Relaxed structures: P-3m1 CaO2H2(0001) on R-3m Cs2O(0001)

4 cells of CaO2H2(0001) on 3 of Cs2O(0001), with [2-1-10] along [10-10]; the film is strained by +0.7% and +0.7% in the plane and −0.5% along its normal. The learned potential PET-MAD placed the film on the substrate, for up to three pairs of terminations. DFT then relaxed up to 6 Å on each side of the interface, with the rest of the substrate held and the rest of the film rigid, and the same atoms of each slab alone.

The interface (16 Ca, 18 Cs, 32 H and 41 O atoms), relaxed in r2SCAN+rVV10:
107
Lattice="0 7.1961 0 -6.232 -3.598 0 0 0 50.4" pbc="T T F"
Cs -4.149 0.002 7.021
Cs -6.226 3.6 7.021
Cs -2.072 3.6 7.021
O -2.079 -1.184 8.571
O -4.156 2.414 8.571
O -0.001 2.414 8.571
Cs -6.225 1.201 10.038
Cs -2.07 1.201 10.038
Cs -4.147 4.799 10.038
Cs -2.077 -1.199 13.353
Cs -4.155 2.399 13.353
Cs 0 2.399 13.353
O -4.155 -2.399 14.87
O -2.077 1.199 14.87
O 0 4.797 14.87
Cs -4.155 0 16.387
Cs 0 0 16.387
Cs -2.077 3.598 16.387
Cs -6.216 1.178 19.682
Cs -2.06 1.212 19.688
Cs -4.104 4.791 19.67
O -6.202 3.587 21.135
O -4.119 -0.008 21.17
O -2.049 3.601 21.22
Cs -6.162 -1.239 22.661
Cs -4.161 2.414 22.674
Cs -2.051 5.998 22.685
H -3.796 4.861 25.019
H -3.654 1.092 25.078
H -0.865 3.165 25.098
H -0.576 6.769 25.058
O -3.753 1.258 26.018
O -0.684 3.081 26.036
O -3.772 4.876 25.98
O -0.655 6.691 26.012
Ca -4.824 -0.528 27.114
Ca -4.801 3.069 27.108
Ca -1.703 4.891 27.134
Ca -1.694 1.278 27.167
O -5.835 -2.33 28.265
O -2.751 -0.526 28.276
O -5.849 1.281 28.253
O -2.743 3.089 28.275
H -5.821 -2.312 29.229
H -2.745 -0.55 29.239
H -5.837 1.283 29.217
H -2.774 3.089 29.238
H -3.765 1.259 29.782
H -0.673 3.085 29.782
H -3.774 4.873 29.781
H -0.643 6.681 29.782
O -3.773 1.277 30.745
O -0.657 3.076 30.745
O -3.773 4.875 30.745
O -0.657 6.674 30.745
Ca -4.811 -0.522 31.882
Ca -1.695 1.277 31.882
Ca -4.811 3.076 31.882
Ca -1.695 4.875 31.882
O -5.849 -2.323 33.018
O -2.733 -0.524 33.018
O -5.849 1.275 33.018
O -2.733 3.074 33.018
H -5.849 -2.324 33.985
H -2.733 -0.525 33.985
H -5.849 1.274 33.985
H -2.733 3.073 33.985
H -3.773 1.278 34.486
H -0.657 3.077 34.486
H -3.773 4.876 34.486
H -0.657 6.675 34.486
O -3.773 1.277 35.453
O -0.657 3.076 35.453
O -3.773 4.875 35.453
O -0.657 6.674 35.453
Ca -4.811 -0.522 36.59
Ca -1.695 1.277 36.59
Ca -4.811 3.076 36.59
Ca -1.695 4.875 36.59
O -5.849 -2.323 37.726
O -2.733 -0.524 37.726
O -5.849 1.275 37.726
O -2.733 3.074 37.726
H -5.851 -2.323 38.688
H -2.735 -0.524 38.688
H -5.851 1.275 38.688
H -2.735 3.075 38.688
H -3.778 1.276 39.266
H -0.662 3.075 39.266
H -3.778 4.874 39.266
H -0.662 6.673 39.266
O -3.774 1.279 40.227
O -0.658 3.078 40.227
O -3.774 4.877 40.227
O -0.658 6.676 40.227
Ca -4.813 -0.52 41.366
Ca -1.697 1.279 41.366
Ca -4.813 3.078 41.366
Ca -1.697 4.877 41.366
O -5.853 -2.321 42.489
O -2.737 -0.522 42.489
O -5.853 1.277 42.489
O -2.737 3.076 42.489
H -5.846 -2.321 43.447
H -2.731 -0.522 43.447
H -5.846 1.277 43.447
H -2.731 3.076 43.447

The strained slab of P-3m1 CaO2H2(0001) alone (16 Ca, 32 H and 32 O atoms), relaxed in r2SCAN+rVV10:
80
Lattice="0 7.1961 0 -6.232 -3.598 0 0 0 32" pbc="T T F"
H -3.762 1.285 6.801
H -0.646 3.084 6.801
H -3.762 4.883 6.801
H -0.646 6.682 6.801
O -3.765 1.289 7.76
O -0.649 3.088 7.76
O -3.765 4.887 7.76
O -0.649 6.686 7.76
Ca -4.803 -0.511 8.885
Ca -1.687 1.288 8.885
Ca -4.803 3.087 8.885
Ca -1.687 4.886 8.885
O -5.842 -2.309 10.018
O -2.726 -0.51 10.018
O -5.842 1.289 10.018
O -2.726 3.088 10.018
H -5.843 -2.313 10.982
H -2.727 -0.514 10.982
H -5.843 1.285 10.982
H -2.727 3.084 10.982
H -3.775 1.281 11.545
H -0.659 3.08 11.545
H -3.775 4.879 11.545
H -0.659 6.678 11.545
O -3.779 1.283 12.508
O -0.663 3.082 12.508
O -3.779 4.881 12.508
O -0.663 6.68 12.508
Ca -4.818 -0.516 13.645
Ca -1.702 1.283 13.645
Ca -4.818 3.082 13.645
Ca -1.702 4.881 13.645
O -5.856 -2.317 14.781
O -2.74 -0.518 14.781
O -5.856 1.281 14.781
O -2.74 3.08 14.781
H -5.855 -2.318 15.748
H -2.739 -0.519 15.748
H -5.855 1.28 15.748
H -2.739 3.079 15.748
H -3.78 1.284 16.249
H -0.664 3.083 16.249
H -3.78 4.882 16.249
H -0.664 6.681 16.249
O -3.779 1.283 17.216
O -0.663 3.082 17.216
O -3.779 4.881 17.216
O -0.663 6.68 17.216
Ca -4.818 -0.516 18.353
Ca -1.702 1.283 18.353
Ca -4.818 3.082 18.353
Ca -1.702 4.881 18.353
O -5.856 -2.317 19.489
O -2.74 -0.518 19.489
O -5.856 1.281 19.489
O -2.74 3.08 19.489
H -5.857 -2.317 20.451
H -2.741 -0.518 20.451
H -5.857 1.281 20.451
H -2.741 3.08 20.451
H -3.784 1.281 21.029
H -0.668 3.08 21.029
H -3.784 4.88 21.029
H -0.668 6.679 21.029
O -3.78 1.285 21.99
O -0.664 3.084 21.99
O -3.78 4.883 21.99
O -0.664 6.682 21.99
Ca -4.819 -0.514 23.129
Ca -1.703 1.285 23.129
Ca -4.819 3.084 23.129
Ca -1.703 4.883 23.129
O -5.859 -2.315 24.252
O -2.743 -0.516 24.252
O -5.859 1.283 24.252
O -2.743 3.082 24.252
H -5.853 -2.315 25.21
H -2.737 -0.516 25.21
H -5.853 1.283 25.21
H -2.737 3.082 25.21
